Relaxed crystal structures

Cs2Ni2W3O12 (P213), relaxed in r2SCAN+U:
{"group": "P2_13", "cell": {"a": 10.821}, "sites": [["Cs", "4a", 0.8204, 0.8204, 0.8204], ["Cs", "4a", 0.0414, 0.0414, 0.0414], ["Ni", "4a", 0.3377, 0.3377, 0.3377], ["Ni", "4a", 0.6137, 0.6137, 0.6137], ["W", "12b", 0.1963, 0.3769, 0.0279], ["O", "12b", 0.2862, 0.2625, 0.9515], ["O", "12b", 0.0387, 0.3295, 0.0159], ["O", "12b", 0.223, 0.5187, 0.9488], ["O", "12b", 0.2446, 0.3955, 0.1833]]}

Tl2Ni2(SO4)3 (P213), relaxed in r2SCAN+U:
{"group": "P2_13", "cell": {"a": 9.95}, "sites": [["Tl", "4a", 0.8181, 0.8181, 0.8181], ["Tl", "4a", 0.0482, 0.0482, 0.0482], ["Ni", "4a", 0.3361, 0.3361, 0.3361], ["Ni", "4a", 0.5964, 0.5964, 0.5964], ["S", "12b", 0.2138, 0.3763, 0.0215], ["O", "12b", 0.3025, 0.2721, 0.9647], ["O", "12b", 0.0721, 0.3321, 0.0039], ["O", "12b", 0.2382, 0.5025, 0.9459], ["O", "12b", 0.2428, 0.4013, 0.1643]]}

Pb2NiWO6 (Pnma), relaxed in r2SCAN+U:
{"group": "Pnma", "cell": {"a": 11.421, "b": 7.917, "c": 5.7}, "sites": [["Pb", "8d", 0.1462, 0.0061, 0.7882], ["Ni", "4c", 0.3776, 0.25, 0.7503], ["W", "4c", 0.1133, 0.25, 0.2582], ["O", "8d", 0.1335, 0.4901, 0.2307], ["O", "4c", 0.0017, 0.25, 0.016], ["O", "4c", 0.0087, 0.25, 0.4973], ["O", "4c", 0.2356, 0.25, 0.9756], ["O", "4c", 0.2505, 0.25, 0.4645]]}

Cs2Ni2(SeO4)3 (P213), relaxed in r2SCAN+U:
{"group": "P2_13", "cell": {"a": 10.422}, "sites": [["Cs", "4a", 0.8132, 0.8132, 0.8132], ["Cs", "4a", 0.0447, 0.0447, 0.0447], ["Ni", "4a", 0.3382, 0.3382, 0.3382], ["Ni", "4a", 0.5994, 0.5994, 0.5994], ["Se", "12b", 0.2074, 0.378, 0.0274], ["O", "12b", 0.2982, 0.2666, 0.9629], ["O", "12b", 0.0567, 0.3341, 0.0044], ["O", "12b", 0.2392, 0.5123, 0.949], ["O", "12b", 0.2382, 0.4025, 0.1796]]}

Rb2Ni2Cr3O12 (P213), relaxed in r2SCAN+U:
{"group": "P2_13", "cell": {"a": 10.306}, "sites": [["Rb", "4a", 0.8197, 0.8197, 0.8197], ["Rb", "4a", 0.0481, 0.0481, 0.0481], ["Ni", "4a", 0.3361, 0.3361, 0.3361], ["Ni", "4a", 0.6043, 0.6043, 0.6043], ["Cr", "12b", 0.2067, 0.3772, 0.023], ["O", "12b", 0.2985, 0.2655, 0.9567], ["O", "12b", 0.0545, 0.3316, 0.0087], ["O", "12b", 0.2325, 0.514, 0.9445], ["O", "12b", 0.2433, 0.3987, 0.1756]]}

CsTlNi2Cr3O12 (P213), relaxed in r2SCAN+U:
{"group": "P2_13", "cell": {"a": 10.359}, "sites": [["Cs", "4a", 0.8208, 0.8208, 0.8208], ["Tl", "4a", 0.0549, 0.0549, 0.0549], ["Ni", "4a", 0.3372, 0.3372, 0.3372], ["Ni", "4a", 0.6046, 0.6046, 0.6046], ["Cr", "12b", 0.2068, 0.3747, 0.0243], ["O", "12b", 0.2987, 0.2644, 0.958], ["O", "12b", 0.0551, 0.3269, 0.0132], ["O", "12b", 0.2274, 0.5106, 0.9447], ["O", "12b", 0.2454, 0.3968, 0.1755]]}

Cs5Tl3Ni8Cr12O48 (R3), relaxed in r2SCAN+U:
{"group": "R3", "cell": {"a": 14.655, "c": 17.987}, "sites": [["Cs", "3a", 0, 0, 0.8208], ["Cs", "9b", 0.6198, 0.7386, 0.0606], ["Cs", "3a", 0, 0, 0.0484], ["Tl", "9b", 0.1358, 0.7629, 0.3147], ["Ni", "3a", 0, 0, 0.3372], ["Ni", "9b", 0.9427, 0.3831, 0.2225], ["Ni", "3a", 0, 0, 0.606], ["Ni", "9b", 0.7616, 0.0268, 0.1324], ["Cr", "9b", 0.0047, 0.1793, 0.2032], ["Cr", "9b", 0.1463, 0.6235, 0.1482], ["Cr", "9b", 0.4131, 0.9056, 0.3828], ["Cr", "9b", 0.4363, 0.2949, 0.2699], ["O", "9b", 0.1217, 0.2111, 0.1711], ["O", "9b", 0.0723, 0.6756, 0.1315], ["O", "9b", 0.3632, 0.7935, 0.3376], ["O", "9b", 0.4391, 0.3186, 0.359], ["O", "9b", 0.9187, 0.1258, 0.1355], ["O", "9b", 0.2347, 0.6966, 0.2115], ["O", "9b", 0.526, 0.9298, 0.4203], ["O", "9b", 0.3166, 0.2569, 0.2388], ["O", "9b", 1.0074, 0.2878, 0.2315], ["O", "9b", 0.2046, 0.6234, 0.0701], ["O", "9b", 0.3292, 0.8934, 0.4482], ["O", "9b", 0.4653, 0.2008, 0.2584], ["O", "9b", 0.9721, 0.0972, 0.2728], ["O", "9b", 0.076, 0.5027, 0.1782], ["O", "9b", 0.432, 0.0013, 0.3269], ["O", "9b", 0.5233, 0.4004, 0.2257]]}

Cs4RbTl3Ni8Cr12O48 (R3), relaxed in r2SCAN+U:
{"group": "R3", "cell": {"a": 14.64, "c": 17.955}, "sites": [["Rb", "3a", 0, 0, 0.8203], ["Cs", "9b", 0.6205, 0.7384, 0.0606], ["Cs", "3a", 0, 0, 0.0489], ["Tl", "9b", 0.1349, 0.7632, 0.315], ["Ni", "3a", 0, 0, 0.3371], ["Ni", "9b", 0.9428, 0.3835, 0.2228], ["Ni", "3a", 0, 0, 0.6068], ["Ni", "9b", 0.7616, 0.0271, 0.1322], ["Cr", "9b", 0.0048, 0.1796, 0.2034], ["Cr", "9b", 0.1466, 0.6239, 0.1482], ["Cr", "9b", 0.4132, 0.9046, 0.3837], ["Cr", "9b", 0.4383, 0.2955, 0.2694], ["O", "9b", 0.1216, 0.2102, 0.1711], ["O", "9b", 0.0733, 0.677, 0.1309], ["O", "9b", 0.3619, 0.7912, 0.3399], ["O", "9b", 0.4413, 0.3209, 0.3584], ["O", "9b", 0.9186, 0.127, 0.1355], ["O", "9b", 0.2348, 0.6967, 0.2119], ["O", "9b", 0.5264, 0.9287, 0.4207], ["O", "9b", 0.3186, 0.2585, 0.2384], ["O", "9b", 0.0087, 0.2886, 0.232], ["O", "9b", 0.2048, 0.6232, 0.0701], ["O", "9b", 0.3302, 0.8941, 0.4492], ["O", "9b", 0.4652, 0.1998, 0.2594], ["O", "9b", 0.9713, 0.0968, 0.2728], ["O", "9b", 0.0753, 0.5031, 0.1782], ["O", "9b", 0.4324, -0.0004, 0.3267], ["O", "9b", 0.5268, 0.3994, 0.2242]]}

Cs5Tl3Ni8Cr12O48 (P1), relaxed in r2SCAN+U:
{"group": "P1", "cell": {"a": 10.368, "b": 10.363, "c": 10.368, "alpha": 89.79, "beta": 90, "gamma": 90}, "sites": [["Cs", "1a", 0.821, 0.821, 0.821], ["Tl", "1a", 0.6762, 0.1776, 0.3249], ["Tl", "1a", 0.179, 0.3194, 0.6762], ["Cs", "1a", 0.3193, 0.6753, 0.1832], ["Tl", "1a", 0.0485, 0.0475, 0.0529], ["Cs", "1a", 0.4513, 0.9545, 0.5472], ["Cs", "1a", 0.9539, 0.5443, 0.4552], ["Cs", "1a", 0.5452, 0.4522, 0.9571], ["Ni", "1a", 0.3375, 0.3337, 0.3383], ["Ni", "1a", 0.1616, 0.6632, 0.8374], ["Ni", "1a", 0.6634, 0.8332, 0.1634], ["Ni", "1a", 0.8361, 0.1623, 0.6658], ["Ni", "1a", 0.6046, 0.6042, 0.6068], ["Ni", "1a", 0.8951, 0.3887, 0.1092], ["Ni", "1a", 0.3916, 0.1061, 0.8953], ["Ni", "1a", 0.1047, 0.8936, 0.3937], ["Cr", "1a", 0.2011, 0.3702, 0.0229], ["Cr", "1a", 0.3738, 0.0233, 0.2045], ["Cr", "1a", 0.0253, 0.201, 0.3763], ["Cr", "1a", 0.2929, 0.6196, 0.5273], ["Cr", "1a", 0.6245, 0.5205, 0.2984], ["Cr", "1a", 0.5253, 0.2942, 0.624], ["Cr", "1a", 0.7908, 0.8784, 0.4757], ["Cr", "1a", 0.878, 0.4737, 0.7945], ["Cr", "1a", 0.4759, 0.7922, 0.8777], ["Cr", "1a", 0.7027, 0.1216, 0.983], ["Cr", "1a", 0.1225, 0.9791, 0.7045], ["Cr", "1a", 0.9776, 0.7027, 0.1241], ["O", "1a", 0.2942, 0.2677, 0.9466], ["O", "1a", 0.2659, 0.9555, 0.2983], ["O", "1a", 0.9564, 0.2966, 0.2708], ["O", "1a", 0.2032, 0.7348, 0.4656], ["O", "1a", 0.7387, 0.4552, 0.2107], ["O", "1a", 0.4622, 0.2036, 0.7374], ["O", "1a", 0.705, 0.761, 0.5385], ["O", "1a", 0.7605, 0.5375, 0.7097], ["O", "1a", 0.5412, 0.7081, 0.7609], ["O", "1a", 0.7886, 0.2314, 0.0588], ["O", "1a", 0.2363, 0.0499, 0.7889], ["O", "1a", 0.0441, 0.789, 0.2388], ["O", "1a", 0.0517, 0.3147, 0.0179], ["O", "1a", 0.3176, 0.0198, 0.0554], ["O", "1a", 0.0167, 0.0523, 0.32], ["O", "1a", 0.4444, 0.6632, 0.5131], ["O", "1a", 0.6655, 0.5075, 0.4506], ["O", "1a", 0.5105, 0.4455, 0.6678], ["O", "1a", 0.9434, 0.8378, 0.4857], ["O", "1a", 0.8368, 0.4782, 0.9472], ["O", "1a", 0.4856, 0.9457, 0.84], ["O", "1a", 0.5498, 0.1611, 0.9954], ["O", "1a", 0.1598, 0.9928, 0.5511], ["O", "1a", 0.9936, 0.5494, 0.1617], ["O", "1a", 0.2138, 0.5098, 0.9487], ["O", "1a", 0.5077, 0.9397, 0.2179], ["O", "1a", 0.9463, 0.2156, 0.5128], ["O", "1a", 0.2675, 0.4858, 0.445], ["O", "1a", 0.4888, 0.4418, 0.2717], ["O", "1a", 0.4454, 0.2683, 0.489], ["O", "1a", 0.7641, 0.0105, 0.5599], ["O", "1a", 0.0087, 0.5606, 0.7696], ["O", "1a", 0.5575, 0.7629, 0.0112], ["O", "1a", 0.7293, 0.9815, 0.0535], ["O", "1a", 0.9847, 0.0527, 0.7338], ["O", "1a", 0.0542, 0.7336, 0.988], ["O", "1a", 0.2475, 0.3874, 0.1724], ["O", "1a", 0.4031, 0.1718, 0.2499], ["O", "1a", 0.1757, 0.2429, 0.4007], ["O", "1a", 0.2547, 0.5933, 0.6787], ["O", "1a", 0.6045, 0.6722, 0.2593], ["O", "1a", 0.6772, 0.2569, 0.6005], ["O", "1a", 0.7488, 0.9055, 0.3254], ["O", "1a", 0.9076, 0.3251, 0.749], ["O", "1a", 0.3256, 0.7498, 0.8995], ["O", "1a", 0.7438, 0.1122, 0.8313], ["O", "1a", 0.1091, 0.8269, 0.7433], ["O", "1a", 0.8252, 0.7391, 0.1075]]}
